Relaxed point defects in InS (Pnnm)

Each is one defect in a periodic cell, named by the atoms that it adds and removes. Nearby atoms may have rearranged, and its site needn't be the most stable one. Unless it was free, the lattice is the bulk crystal's, which may come from another functional.

Si in place of one S atom (In24S23Si, charge -2), relaxed in r2SCAN:
48
Lattice="9.4137 0 3.9638 4.7069 10.6574 0 0 0 11.8914" pbc="T T T"
S 7.183 9.102 1.904
S 2.153 1.755 1.972
In 2.971 4.172 1.997
In 6.653 6.656 2.068
S 9.106 3.616 3.939
In 4.173 9.37 3.909
In 0.636 1.267 3.957
In 5.232 1.261 3.985
S 4.535 3.679 3.968
Si 9.201 6.84 3.986
S 4.988 6.996 3.972
In 8.896 9.352 3.953
In 10.955 6.573 5.833
In 6.745 6.664 5.79
In 2.996 4.107 5.946
S 11.988 8.922 5.94
S 6.875 1.611 5.969
S 2.165 1.733 5.962
In 7.571 4.017 5.97
S 7.197 9.134 5.987
S 5.073 6.976 7.841
In 5.329 1.235 7.948
In 0.604 1.253 7.942
S 4.519 3.614 7.922
S 9.195 3.641 7.919
In 4.212 9.324 7.932
In 8.792 9.401 7.928
S 9.631 7.031 8
S 2.16 1.692 9.93
S 6.88 1.672 9.929
In 2.929 4.119 9.878
In 7.66 4.069 9.902
In 6.477 6.591 9.908
In 11.232 6.638 9.917
S 7.214 9.002 9.891
S 12.049 9.002 9.888
S 9.628 7.033 11.835
In 0.579 1.254 11.896
In 5.289 1.257 11.897
S 4.497 3.639 11.873
S 9.189 3.639 11.889
S 5.003 6.982 11.929
In 8.783 9.403 11.868
In 7.555 4.019 13.828
S 12.028 8.873 13.834
S 6.845 1.616 13.883
In 10.938 6.551 14.002
In 13.533 9.339 15.845

Si in place of one S atom (In24S23Si), loosely relaxed in r2SCAN:
48
Lattice="9.4137 0 3.9638 4.7069 10.6574 0 0 0 11.8914" pbc="T T T"
S 2.186 1.587 1.943
In 6.406 6.592 1.909
In 3.115 3.931 2.034
S 7.234 8.953 2.002
In 5.285 1.163 3.932
S 4.837 6.971 3.886
S 4.653 3.618 4.007
S 9.156 3.84 3.979
In 8.736 9.323 4.002
Si 10.479 7.537 4.555
S 11.833 8.953 5.614
S 2.089 1.735 5.824
In 7.332 4.01 5.812
S 6.897 1.573 5.914
In 2.989 4.083 5.894
In 6.377 6.627 5.902
S 7.135 9.016 5.99
In 10.492 5.73 6.333
In 9.945 1.272 7.801
S 4.559 3.604 7.842
S 9.041 3.672 7.754
In 13.447 9.334 7.774
In 4.251 9.466 7.777
In 5.347 1.213 7.906
In 0.614 1.364 7.873
S 4.919 7.027 7.919
In 8.775 9.382 7.947
S 9.493 6.981 8.288
S 11.997 8.987 9.843
S 6.919 1.685 9.877
S 2.162 1.788 9.867
In 3.048 4.15 9.851
In 7.6 4.11 9.873
In 6.515 6.669 9.882
S 7.269 9.063 9.982
In 11.218 6.609 10.132
S 9.198 3.732 11.813
S 4.914 7.075 11.828
In 5.411 1.236 11.912
S 4.563 3.617 11.881
In 8.883 9.38 11.971
S 9.762 7.034 12.155
S 12.127 9.122 13.708
In 7.654 4.118 13.803
S 6.943 1.723 13.898
In 11.444 6.725 14.168
In 13.602 9.532 15.71
In 10.021 1.429 15.807

Si in place of one S atom (In24S23Si, charge +2), loosely relaxed in r2SCAN:
48
Lattice="9.4137 0 3.9638 4.7069 10.6574 0 0 0 11.8914" pbc="T T T"
In 3.059 3.943 1.923
In 6.365 6.64 1.878
S 7.034 9.053 1.881
S 2.078 1.679 1.953
Si 10.703 8.139 3.567
In 8.564 9.528 3.85
In 9.924 1.493 3.923
S 9.181 3.932 3.895
S 4.68 7.024 3.858
In 5.24 1.31 3.988
S 4.483 3.702 4.01
In 4.513 9.443 4.468
S 11.661 8.765 5.453
S 7.075 8.861 5.831
S 7.001 1.596 5.868
In 7.586 4.039 5.91
S 2.071 1.631 5.995
In 2.872 3.999 5.975
In 6.217 6.457 5.97
In 11.679 6.491 6.502
In 5.427 1.141 7.838
S 4.594 3.516 7.813
In 9.961 1.402 7.919
S 9.149 3.729 7.886
In 8.797 9.332 7.866
S 4.768 6.925 8.016
S 9.719 6.989 7.992
In 3.109 3.783 9.794
S 2.135 1.516 9.908
S 6.904 1.591 9.887
In 7.594 4.003 9.893
In 6.444 6.516 9.907
S 7.278 8.879 9.864
S 11.975 8.928 9.985
In 11.122 6.54 10.132
S 4.586 3.565 11.844
S 4.825 7.014 11.806
In 5.395 1.172 11.922
In 9.893 1.259 11.939
S 9.147 3.659 11.873
In 8.782 9.359 11.894
In 4.352 9.496 11.901
In 13.463 9.336 12.001
S 9.667 6.996 12.137
In 7.542 4.141 13.794
S 6.871 1.77 13.931
In 11.03 6.009 14.142
S 11.847 9.346 14.06

Si in place of one S atom (In24S23Si, charge +4), loosely relaxed in r2SCAN:
48
Lattice="9.4137 0 3.9638 4.7069 10.6574 0 0 0 11.8914" pbc="T T T"
In 3.033 6.423 1.87
S 7.289 8.983 1.899
In 3.044 3.704 1.976
In 6.639 6.601 1.98
S 1.987 1.515 2.082
S 4.861 7.164 3.824
In 8.268 10.248 3.782
In 9.919 1.304 3.94
In 5.57 1.425 3.944
S 4.565 3.698 3.979
S 9.302 3.761 3.963
S 2.041 1.471 5.818
Si 9.629 7.321 5.789
S 7.797 8.655 5.777
In 2.852 3.881 5.856
In 7.703 4.099 5.891
In 6.155 6.422 5.896
S 11.615 8.814 5.854
S 6.984 1.664 5.984
S 4.429 3.646 7.831
In 5.32 1.339 7.914
In 9.633 1.364 7.946
S 9.186 3.806 7.906
S 4.772 7.057 7.933
In 13.207 9.493 7.888
S 9.404 7.123 7.987
In 8.711 9.567 8.168
In 11.149 6.457 9.796
In 6.464 6.603 9.843
S 2.091 1.599 9.903
S 6.941 1.677 9.851
In 2.958 3.917 9.903
In 7.626 4.09 9.908
S 11.774 8.915 9.867
S 7.098 9.008 10.02
S 4.536 3.542 11.841
S 9.287 3.669 11.788
S 9.666 6.939 11.847
In 13.318 9.468 11.849
In 5.416 1.194 11.854
In 9.943 1.25 11.873
In 8.913 9.343 11.872
S 4.903 7.057 11.98
In 11.619 6.538 13.412
S 7.031 1.704 13.826
In 7.819 4.092 13.816
S 11.795 8.97 13.881
In 13.441 9.439 15.766

Si in place of one S atom (In24S23Si, charge -1, atomic moments summing to 0.5 μB), loosely relaxed in r2SCAN:
48
Lattice="9.4137 0 3.9638 4.7069 10.6574 0 0 0 11.8914" pbc="T T T"
S 7.153 9.064 1.893
S 2.152 1.723 1.984
In 3.011 4.107 2.008
In 6.513 6.644 1.966
S 9.149 3.714 3.933
In 8.739 9.326 3.948
In 13.514 9.391 3.945
In 5.261 1.196 3.972
In 0.595 1.276 3.957
S 4.556 3.628 3.975
Si 9.474 6.864 3.996
S 4.982 7.015 3.968
S 6.901 1.624 5.937
In 7.587 4.042 5.936
In 3 4.087 5.936
In 6.577 6.65 5.92
S 11.969 8.917 5.927
S 2.141 1.722 5.953
In 11.052 6.52 5.964
S 7.158 9.086 6.008
In 5.356 1.227 7.923
In 0.6 1.272 7.949
S 4.561 3.609 7.889
S 9.173 3.656 7.9
S 4.977 6.977 7.917
In 4.179 9.365 7.932
In 8.812 9.394 7.924
In 13.541 9.385 7.881
S 9.623 7.016 8.023
S 2.171 1.698 9.924
S 6.891 1.668 9.921
In 2.99 4.099 9.854
In 7.645 4.069 9.896
In 6.491 6.601 9.921
In 11.227 6.616 9.938
S 7.235 9.003 9.892
S 12.025 8.991 9.899
S 9.624 7.02 11.848
In 0.589 1.298 11.891
In 5.317 1.251 11.897
S 4.521 3.632 11.873
S 9.177 3.656 11.884
S 4.927 6.997 11.885
In 8.808 9.398 11.875
In 7.585 4.062 13.835
S 11.995 8.932 13.836
S 6.863 1.656 13.89
In 11.068 6.547 13.912

Si in place of one S atom (In24S23Si, charge +1, atomic moments summing to 0.6 μB), relaxed in r2SCAN:
48
Lattice="9.4137 0 3.9638 4.7069 10.6574 0 0 0 11.8914" pbc="T T T"
In 6.405 6.586 1.913
S 2.207 1.581 1.951
In 3.102 3.94 2.032
S 7.271 8.939 2.002
In 5.347 1.213 3.916
S 4.831 6.98 3.885
S 4.654 3.633 4.008
S 9.151 3.826 3.99
In 8.76 9.408 3.952
Si 10.536 7.503 4.622
S 11.857 8.889 5.626
S 2.122 1.718 5.826
In 7.305 3.986 5.792
S 6.877 1.538 5.933
In 2.983 4.077 5.909
In 6.36 6.605 5.896
S 7.233 8.965 5.938
In 10.437 5.686 6.408
S 9.014 3.656 7.741
In 9.977 1.285 7.811
In 4.22 9.473 7.802
In 5.309 1.233 7.935
In 0.626 1.357 7.867
S 4.544 3.635 7.87
S 4.928 7.046 7.923
In 13.493 9.357 7.853
In 8.775 9.392 7.962
S 9.46 6.984 8.321
S 6.911 1.691 9.879
S 2.167 1.793 9.873
In 7.597 4.111 9.881
In 3.032 4.15 9.885
In 6.536 6.672 9.879
S 11.983 8.99 9.857
S 7.241 9.082 9.978
In 11.224 6.604 10.118
In 4.22 9.525 11.741
S 9.221 3.729 11.804
S 4.931 7.081 11.827
In 5.394 1.258 11.898
S 4.56 3.654 11.888
In 8.879 9.399 11.94
S 9.738 7.04 12.126
S 12.092 9.151 13.737
In 7.686 4.131 13.793
S 6.951 1.736 13.879
In 11.403 6.757 14.086
In 10.034 1.426 15.816

Si in place of one S atom (In24S23Si, charge +3, atomic moments summing to 0.6 μB), relaxed in r2SCAN:
48
Lattice="9.4137 0 3.9638 4.7069 10.6574 0 0 0 11.8914" pbc="T T T"
In 3.032 3.936 1.944
In 6.35 6.57 1.898
S 7.054 8.988 1.895
S 2.104 1.65 1.988
Si 10.751 8.212 3.567
S 4.661 7.012 3.849
In 9.961 1.47 3.949
S 9.176 3.891 3.915
In 8.487 9.625 3.861
In 5.298 1.341 4.015
S 4.489 3.695 4.012
In 4.491 9.44 4.412
S 11.68 8.768 5.442
S 7.065 8.862 5.828
S 6.974 1.579 5.917
In 7.584 4.029 5.924
S 2.099 1.643 5.985
In 2.875 4.02 5.984
In 6.213 6.444 5.955
In 11.635 6.481 6.511
S 4.575 3.562 7.845
In 5.382 1.17 7.889
In 9.949 1.409 7.938
S 9.149 3.734 7.895
In 4.166 9.355 7.931
In 8.77 9.356 7.878
S 4.781 6.93 7.998
S 9.687 7.011 7.991
S 2.167 1.556 9.93
S 6.905 1.604 9.901
In 3.121 3.835 9.85
In 7.606 4.013 9.908
In 6.462 6.522 9.898
S 7.222 8.911 9.863
S 11.98 8.946 9.968
In 11.128 6.564 10.099
S 4.85 6.983 11.816
In 5.38 1.176 11.903
In 9.957 1.282 11.946
S 4.583 3.583 11.883
S 9.148 3.655 11.905
In 8.747 9.386 11.874
In 4.435 9.46 11.879
S 9.586 7.001 12.053
In 7.529 4.066 13.828
S 6.875 1.672 13.934
In 10.888 6.035 14.016
S 11.938 9.206 14.006

Fe in place of one In atom (FeIn23S24, charge -1, atomic moments summing to 3.7 μB), loosely relaxed in r2SCAN:
48
Lattice="9.4137 0 3.9638 4.7069 10.6574 0 0 0 11.8914" pbc="T T T"
Fe 0.749 1.546 0.08
In 6.45 6.592 1.943
S 2.14 1.667 1.954
In 2.945 4.042 1.969
S 7.294 8.963 1.983
In 0.577 1.237 3.929
S 9.142 3.606 3.945
In 8.88 9.353 3.947
In 5.317 1.243 3.965
S 4.476 3.625 3.961
S 4.943 7.002 3.968
S 9.654 6.967 3.977
S 2.119 1.655 5.947
In 2.913 4.032 5.935
In 7.644 4.048 5.931
In 11.241 6.603 5.94
S 7.3 8.962 5.923
S 11.99 8.971 5.899
S 6.835 1.666 5.969
In 6.488 6.59 5.951
In 5.266 1.263 7.929
S 4.466 3.648 7.913
S 9.186 3.63 7.915
S 4.932 7.01 7.928
S 9.645 6.968 7.917
In 8.856 9.354 7.916
In 13.494 9.374 7.883
In 0.592 1.24 7.984
S 6.829 1.668 9.917
In 2.886 4.024 9.885
In 7.62 4.056 9.891
In 6.435 6.589 9.95
In 11.174 6.577 9.91
S 7.289 8.955 9.883
S 11.964 8.963 9.892
S 2.049 1.684 10.015
In 5.264 1.269 11.902
S 9.176 3.628 11.864
S 4.48 3.659 11.857
S 9.637 6.987 11.895
S 4.916 7.093 11.9
In 8.823 9.379 11.88
In 13.489 9.388 11.908
In 4.31 9.684 11.864
S 6.842 1.68 13.865
In 7.641 4.071 13.855
In 11.223 6.609 13.877
S 11.974 8.98 13.875

Fe in place of one In atom (FeIn23S24, charge +1, atomic moments summing to 3.8 μB), loosely relaxed in r2SCAN:
48
Lattice="9.4137 0 3.9638 4.7069 10.6574 0 0 0 11.8914" pbc="T T T"
S 1.942 1.633 1.876
In 2.925 4.027 1.945
In 6.496 6.609 1.998
S 7.251 8.993 1.97
S 4.412 3.581 3.925
S 9.145 3.7 3.943
In 5.338 1.245 3.97
Fe 10.128 1.648 3.965
S 4.925 6.976 3.967
S 9.663 7.028 3.971
In 8.815 9.399 3.954
S 6.898 1.679 5.946
In 2.882 4.011 5.934
In 6.471 6.601 5.95
In 11.233 6.606 5.926
S 7.256 8.976 5.93
S 12.036 9.018 5.897
S 2.081 1.643 5.957
In 7.642 4.082 5.969
In 5.338 1.245 7.925
S 4.418 3.586 7.936
S 9.221 3.679 7.916
S 4.92 6.971 7.936
S 9.691 7.014 7.912
In 13.537 9.349 7.934
In 8.838 9.381 7.904
In 9.877 1.26 7.968
S 6.913 1.673 9.914
In 2.926 4.025 9.925
In 7.657 4.075 9.889
In 6.496 6.601 9.897
In 11.204 6.574 9.921
S 7.294 8.974 9.894
S 11.964 8.965 9.894
S 1.962 1.625 10.029
In 5.364 1.234 11.907
In 9.886 1.259 11.867
S 4.488 3.602 11.881
S 9.202 3.673 11.872
S 4.981 7.022 11.895
S 9.678 7.014 11.927
In 13.538 9.349 11.861
In 4.227 9.422 11.879
In 8.835 9.387 11.891
In 7.625 4.082 13.822
S 6.913 1.676 13.893
In 11.23 6.609 13.902
S 12.036 9.018 13.892

Fe in place of one In atom (FeIn23S24, charge +3, atomic moments summing to 3.6 μB), loosely relaxed in r2SCAN:
48
Lattice="9.4137 0 3.9638 4.7069 10.6574 0 0 0 11.8914" pbc="T T T"
S 1.902 1.753 1.867
In 3.065 4.104 1.991
S 7.222 9.067 1.974
In 6.606 6.658 2.073
In 5.377 1.234 3.981
S 4.495 3.587 3.966
S 9.168 3.889 3.96
S 4.944 6.944 3.955
S 9.638 7.038 3.967
In 13.137 8.687 3.952
In 4.18 9.324 3.993
In 8.775 9.431 3.964
S 6.985 1.629 5.926
S 2.082 1.66 5.946
In 2.905 4.026 5.937
S 7.229 8.993 5.932
In 7.558 4.059 6.042
In 11.047 6.51 6.031
In 6.463 6.616 5.956
S 11.91 8.952 6.009
In 5.42 1.223 7.927
S 4.532 3.586 7.885
S 9.238 3.71 7.892
In 4.195 9.329 7.865
In 8.797 9.426 7.912
In 9.827 1.286 7.994
S 4.939 6.953 7.954
S 9.568 7.017 7.987
In 6.645 6.652 9.813
S 6.996 1.664 9.918
In 3.112 4.113 9.875
In 7.693 4.087 9.883
In 11.188 6.579 9.925
S 11.98 8.956 9.892
S 7.227 9.085 9.902
S 1.922 1.766 10.007
In 9.84 1.288 11.813
In 5.458 1.202 11.913
S 4.555 3.564 11.895
S 9.221 3.711 11.886
S 5.109 6.765 11.883
S 9.568 7.028 11.866
In 8.794 9.435 11.884
In 7.575 4.049 13.764
In 11.071 6.513 13.806
S 11.933 8.945 13.775
S 6.995 1.632 13.931
Fe 10.298 2.071 15.84

Fe in place of one In atom (FeIn23S24, charge -3, atomic moments summing to 2 μB), loosely relaxed in r2SCAN:
48
Lattice="9.4137 0 3.9638 4.7069 10.6574 0 0 0 11.8914" pbc="T T T"
S 1.85 1.665 1.748
In 2.774 4.007 1.886
In 6.474 6.528 1.938
S 7.265 8.91 1.959
In 5.472 1.241 3.483
S 4.418 3.568 3.814
In 0.547 1.233 3.868
Fe 9.736 1.604 3.931
S 9.683 7.04 3.939
In 8.883 9.422 3.898
S 4.926 6.969 3.955
S 9.443 3.841 4.137
In 2.939 3.979 5.842
S 2.079 1.625 5.903
S 6.753 1.703 5.946
In 7.674 4.023 5.95
In 6.493 6.56 5.92
In 11.263 6.642 5.921
S 7.272 8.951 5.874
S 12.006 9.011 5.874
S 4.872 6.973 7.85
S 4.376 3.625 7.914
S 9.631 6.998 7.893
In 8.807 9.382 7.881
In 13.501 9.354 7.869
In 5.289 1.278 7.972
S 9.108 3.612 7.999
S 7.177 8.895 9.772
S 11.94 8.933 9.847
In 2.77 4.013 9.872
In 6.362 6.531 9.883
In 11.15 6.533 9.887
S 1.901 1.697 10.026
In 7.507 3.983 9.956
S 6.686 1.642 10.098
S 4.35 3.705 11.825
S 9.168 3.668 11.845
S 9.568 6.99 11.821
In 8.757 9.448 11.751
In 9.959 1.261 11.934
S 4.922 7.057 11.897
In 13.476 9.388 11.854
In 4.459 9.644 11.91
In 5.197 1.322 12.382
In 11.194 6.653 13.79
S 12.019 8.994 13.856
In 7.824 4.045 14.016
S 7.882 1.548 14.512

Fe in place of one In atom (FeIn23S24, charge -2, atomic moments summing to 2.8 μB), relaxed in r2SCAN:
48
Lattice="9.4137 0 3.9638 4.7069 10.6574 0 0 0 11.8914" pbc="T T T"
S 2.109 1.661 1.915
In 6.439 6.565 1.944
In 2.906 4.007 1.985
S 7.298 8.943 1.999
In 0.636 1.236 3.906
S 9.19 3.525 3.945
In 8.897 9.346 3.947
In 5.312 1.248 3.968
S 4.485 3.638 3.971
S 4.938 7.014 3.979
S 9.669 6.959 3.984
In 2.924 4.041 5.939
In 7.694 4.04 5.887
In 11.271 6.599 5.948
S 7.31 8.956 5.919
S 11.974 8.975 5.91
S 2.131 1.664 5.972
S 6.827 1.666 5.972
In 6.494 6.573 5.953
In 5.237 1.285 7.922
S 9.17 3.618 7.93
S 4.477 3.683 7.917
S 4.928 7.03 7.924
S 9.644 6.966 7.917
In 8.863 9.356 7.912
In 13.494 9.394 7.881
In 0.604 1.252 8.01
S 6.787 1.665 9.924
In 2.865 4.037 9.882
In 7.599 4.043 9.893
In 11.162 6.578 9.913
S 7.29 8.942 9.875
S 11.956 8.962 9.891
S 2.128 1.67 9.976
In 6.414 6.58 9.954
In 5.2 1.301 11.905
Fe 0.832 1.484 11.891
S 9.156 3.629 11.868
S 4.46 3.696 11.856
S 9.615 6.994 11.888
S 4.909 7.094 11.903
In 8.798 9.392 11.887
In 13.469 9.41 11.916
In 4.344 9.74 11.889
S 6.804 1.678 13.853
In 7.669 4.055 13.915
In 11.221 6.624 13.866
S 11.96 8.988 13.877

Fe in place of one In atom (FeIn23S24, atomic moments summing to 4.4 μB), loosely relaxed in r2SCAN:
48
Lattice="9.4137 0 3.9638 4.7069 10.6574 0 0 0 11.8914" pbc="T T T"
S 1.997 1.698 1.879
In 2.958 4.052 1.961
In 6.456 6.621 1.955
S 7.295 8.988 1.984
S 9.137 3.613 3.94
In 5.354 1.222 3.978
S 4.452 3.579 3.95
S 4.937 6.991 3.97
S 9.648 6.97 3.976
In 8.863 9.36 3.96
In 2.905 4.015 5.938
In 6.487 6.601 5.949
In 11.246 6.609 5.929
S 7.283 8.972 5.932
S 11.994 8.991 5.895
S 2.101 1.645 5.96
S 6.885 1.666 5.972
In 7.636 4.067 5.95
In 5.323 1.231 7.936
In 9.926 1.252 7.936
S 4.444 3.592 7.93
S 9.193 3.658 7.917
S 4.934 6.985 7.933
S 9.676 6.982 7.911
In 8.858 9.358 7.908
In 13.499 9.36 7.896
S 6.895 1.667 9.915
In 2.93 4.047 9.914
In 7.635 4.074 9.899
In 6.453 6.601 9.946
In 11.189 6.567 9.915
S 7.294 8.969 9.876
S 11.956 8.96 9.89
S 2 1.679 10.028
In 5.332 1.237 11.898
In 9.916 1.247 11.895
Fe 0.74 1.588 11.897
S 4.503 3.621 11.873
S 9.191 3.655 11.879
S 9.658 6.993 11.911
S 4.924 7.102 11.897
In 8.829 9.377 11.876
In 13.496 9.353 11.893
In 4.259 9.637 11.871
In 7.61 4.082 13.833
S 6.882 1.673 13.875
In 11.218 6.606 13.894
S 11.988 8.986 13.885

Fe in place of one In atom (FeIn23S24, charge +2, atomic moments summing to 3.1 μB), loosely relaxed in r2SCAN:
48
Lattice="9.4137 0 3.9638 4.7069 10.6574 0 0 0 11.8914" pbc="T T T"
S 1.884 1.673 1.86
In 2.972 4.047 1.953
In 6.519 6.627 2.017
S 7.251 9.013 1.966
Fe 10.14 1.759 3.947
S 4.434 3.58 3.941
In 5.341 1.242 3.977
S 9.159 3.767 3.957
S 4.929 6.948 3.968
S 9.652 7.023 3.969
In 4.145 9.333 3.983
In 8.802 9.396 3.963
S 2.084 1.649 5.949
S 6.913 1.654 5.949
In 2.881 4.018 5.935
In 11.202 6.594 5.933
S 7.249 8.974 5.939
S 12.019 9.013 5.925
In 7.598 4.062 5.993
In 6.47 6.6 5.954
In 5.354 1.229 7.932
S 4.46 3.583 7.911
S 9.213 3.689 7.902
S 4.929 6.958 7.939
S 9.679 7.014 7.91
In 4.149 9.339 7.88
In 8.819 9.381 7.921
In 9.85 1.267 7.986
S 6.952 1.66 9.908
In 2.993 4.051 9.9
In 7.668 4.073 9.897
In 6.533 6.606 9.877
In 11.197 6.581 9.921
S 7.257 9.002 9.901
S 11.968 8.964 9.894
S 1.918 1.672 10.022
In 9.865 1.268 11.843
In 5.405 1.232 11.903
S 4.519 3.598 11.883
S 9.209 3.691 11.891
S 5.002 6.952 11.893
S 9.673 7.032 11.93
In 4.123 9.278 11.87
In 8.823 9.403 11.877
In 7.605 4.064 13.813
S 6.938 1.654 13.914
In 11.204 6.589 13.898
S 12.019 9.001 13.854

Ni in place of one In atom (In23NiS24, charge -1, atomic moments summing to 1.7 μB), loosely relaxed in r2SCAN:
48
Lattice="9.4137 0 3.9638 4.7069 10.6574 0 0 0 11.8914" pbc="T T T"
S 1.963 1.675 1.803
In 2.857 4.004 1.936
In 6.472 6.586 1.963
S 7.291 8.967 2
In 0.58 1.233 3.898
S 4.407 3.595 3.923
S 9.248 3.67 3.937
In 5.343 1.255 3.965
Ni 9.963 1.524 3.96
S 4.952 6.989 3.977
S 9.68 7.003 3.979
In 8.883 9.371 3.958
In 2.891 4.02 5.933
In 7.716 4.072 5.903
In 11.267 6.616 5.944
S 7.296 8.969 5.926
S 12.025 8.981 5.891
S 2.093 1.646 5.953
S 6.877 1.69 5.953
In 6.508 6.586 5.951
In 5.295 1.27 7.916
S 4.401 3.617 7.944
S 9.193 3.63 7.923
S 4.951 6.995 7.926
S 9.661 6.983 7.923
In 8.865 9.364 7.909
In 13.515 9.367 7.889
In 0.566 1.234 7.996
S 6.842 1.668 9.919
In 2.833 4.004 9.935
In 7.628 4.052 9.894
In 6.456 6.584 9.943
In 11.175 6.579 9.925
S 7.302 8.955 9.881
S 11.98 8.96 9.893
S 1.973 1.66 10.087
In 5.271 1.284 11.908
S 9.186 3.632 11.868
S 4.472 3.663 11.872
S 9.632 7.001 11.908
S 4.944 7.063 11.905
In 8.815 9.395 11.894
In 13.496 9.371 11.915
In 4.391 9.632 11.887
S 6.874 1.694 13.871
In 7.688 4.081 13.882
In 11.238 6.622 13.877
S 12.013 8.983 13.906

Ni in place of one In atom (In23NiS24, charge +1, atomic moments summing to 1.7 μB), loosely relaxed in r2SCAN:
48
Lattice="9.4137 0 3.9638 4.7069 10.6574 0 0 0 11.8914" pbc="T T T"
Ni 0.863 1.868 0.016
S 2.065 1.709 1.865
In 2.979 4.053 1.974
S 7.19 9.015 1.965
In 6.594 6.583 2.073
In 0.571 1.293 3.93
In 13.17 8.762 3.941
In 8.753 9.459 3.943
In 5.327 1.281 3.984
S 4.484 3.649 3.96
S 9.24 3.792 3.968
S 4.935 6.981 3.958
S 9.629 7.088 3.959
In 4.217 9.379 3.993
In 2.909 4.047 5.939
In 7.653 4.05 5.934
In 6.468 6.573 5.947
S 7.213 8.981 5.92
S 2.124 1.673 5.963
S 6.907 1.65 5.955
In 11.065 6.522 6
S 11.935 8.971 6.003
In 5.327 1.28 7.929
S 4.485 3.652 7.911
S 9.219 3.673 7.898
S 4.926 6.976 7.935
In 4.224 9.378 7.858
In 8.769 9.442 7.904
S 9.584 7.042 7.973
In 6.608 6.592 9.802
S 6.893 1.66 9.918
In 2.987 4.045 9.911
In 7.68 4.032 9.893
In 11.195 6.604 9.916
S 7.205 9.025 9.891
S 12.009 8.976 9.887
S 2.066 1.702 10.053
In 5.338 1.265 11.907
In 9.983 1.292 11.945
S 4.543 3.652 11.893
S 9.208 3.673 11.894
S 5.089 6.8 11.88
S 9.585 7.057 11.858
In 8.75 9.455 11.88
In 11.07 6.517 13.817
S 11.947 8.957 13.764
S 6.903 1.647 13.9
In 7.671 4.028 13.884

Ni in place of one In atom (In23NiS24, charge +3), loosely relaxed in r2SCAN:
48
Lattice="9.4137 0 3.9638 4.7069 10.6574 0 0 0 11.8914" pbc="T T T"
S 1.877 1.604 1.475
In 2.911 4.027 1.753
In 6.525 6.643 1.984
S 7.321 9.012 1.987
In 5.397 1.168 3.834
S 4.344 3.448 3.753
S 9.389 3.8 3.791
S 4.95 6.894 3.957
S 9.626 6.909 3.97
In 4.128 9.255 3.978
In 8.846 9.336 3.983
In 13.496 9.377 4.067
Ni 9.188 0.994 5.308
S 2.051 1.581 5.835
S 7.073 1.629 5.795
In 2.881 3.955 5.782
In 7.703 4.08 5.914
In 6.508 6.586 5.922
In 11.162 6.529 5.984
S 11.897 8.919 5.991
S 7.294 8.958 5.951
S 4.562 3.494 7.706
S 9.313 3.674 7.83
In 5.555 1.158 7.885
In 9.905 1.207 7.861
In 8.89 9.376 7.905
S 5.07 6.933 8.019
S 9.625 6.971 7.97
In 4.149 9.256 7.953
In 3.521 4.637 9.634
S 7.126 1.75 9.898
In 7.878 4.227 9.873
In 11.217 6.532 9.922
S 11.993 8.907 9.928
S 7.305 9.236 9.902
In 6.735 6.792 9.969
In 9.516 1.228 11.404
S 4.47 3.563 11.693
In 5.481 1.244 11.833
S 9.394 3.665 11.889
S 9.646 7.033 11.898
S 5.036 7.062 11.863
In 8.876 9.448 11.901
In 7.629 4.119 13.682
S 6.998 1.717 13.817
In 11.153 6.723 13.886
S 12.016 9.085 13.916
S 10.042 1.833 15.513

Ni in place of one In atom (In23NiS24, charge -3), loosely relaxed in r2SCAN:
48
Lattice="9.4137 0 3.9638 4.7069 10.6574 0 0 0 11.8914" pbc="T T T"
S 2.184 1.619 1.872
In 6.427 6.513 1.933
In 2.849 4.001 1.968
S 7.273 8.913 2.005
In 0.682 1.212 3.853
In 8.881 9.319 3.945
In 5.237 1.254 3.957
S 9.318 3.303 3.95
S 4.441 3.656 3.961
S 9.659 6.927 3.975
S 4.922 7.003 3.976
In 7.738 3.991 5.78
In 2.894 4.041 5.935
In 11.28 6.607 5.935
S 7.291 8.929 5.918
S 11.954 8.981 5.908
S 2.139 1.65 5.964
S 6.736 1.66 5.983
In 6.479 6.527 5.963
In 5.164 1.291 7.95
S 9.146 3.568 7.902
S 4.421 3.693 7.928
S 9.646 6.946 7.911
S 4.894 7.025 7.934
In 8.861 9.337 7.893
In 13.486 9.387 7.86
In 0.664 1.224 8.053
S 7.268 8.909 9.841
S 6.753 1.651 9.927
In 2.792 4.018 9.909
In 7.608 4.013 9.901
In 11.148 6.584 9.924
S 11.943 8.967 9.881
S 2.166 1.623 10.042
In 6.373 6.544 9.97
In 5.135 1.317 11.905
Ni 1.074 1.447 11.91
S 9.155 3.591 11.893
S 4.437 3.723 11.859
S 9.606 7.013 11.895
S 4.895 7.127 11.91
In 8.721 9.413 11.874
In 13.446 9.414 11.927
In 4.426 9.906 11.876
S 6.743 1.677 13.852
In 11.227 6.632 13.86
S 11.936 9.002 13.886
In 7.739 4.012 14.017

Ni in place of one In atom (In23NiS24, charge -2, atomic moments summing to 0.9 μB), relaxed in r2SCAN:
48
Lattice="9.4137 0 3.9638 4.7069 10.6574 0 0 0 11.8914" pbc="T T T"
S 2.049 1.702 1.921
In 2.876 4.031 1.982
In 6.464 6.57 1.956
S 7.31 8.961 2.004
In 0.626 1.245 3.924
S 9.283 3.549 3.947
In 5.332 1.272 3.974
S 4.47 3.647 3.958
S 4.958 7.014 3.989
S 9.696 6.998 3.978
In 8.902 9.375 3.956
In 2.924 4.055 5.934
In 7.756 4.055 5.87
In 6.531 6.577 5.947
In 11.292 6.64 5.946
S 7.315 8.973 5.927
S 12.007 9.004 5.903
S 2.144 1.675 5.963
S 6.837 1.7 5.977
In 5.254 1.302 7.926
S 9.172 3.629 7.946
S 4.45 3.682 7.928
S 4.96 7.033 7.91
S 9.658 6.992 7.92
In 8.875 9.379 7.913
In 13.514 9.395 7.876
In 0.61 1.252 7.989
S 6.803 1.676 9.93
In 2.834 4.031 9.905
In 7.597 4.058 9.906
In 11.169 6.594 9.919
S 7.301 8.96 9.873
S 11.981 8.972 9.888
S 2.046 1.688 9.993
In 6.419 6.596 9.959
In 5.217 1.316 11.914
Ni 0.897 1.545 11.906
S 9.174 3.637 11.863
S 4.445 3.698 11.873
S 9.63 7.016 11.901
S 4.94 7.11 11.918
In 8.804 9.411 11.889
In 13.485 9.41 11.916
In 4.432 9.826 11.887
S 6.822 1.709 13.861
In 7.733 4.067 13.934
In 11.254 6.647 13.868
S 12.001 9.003 13.891
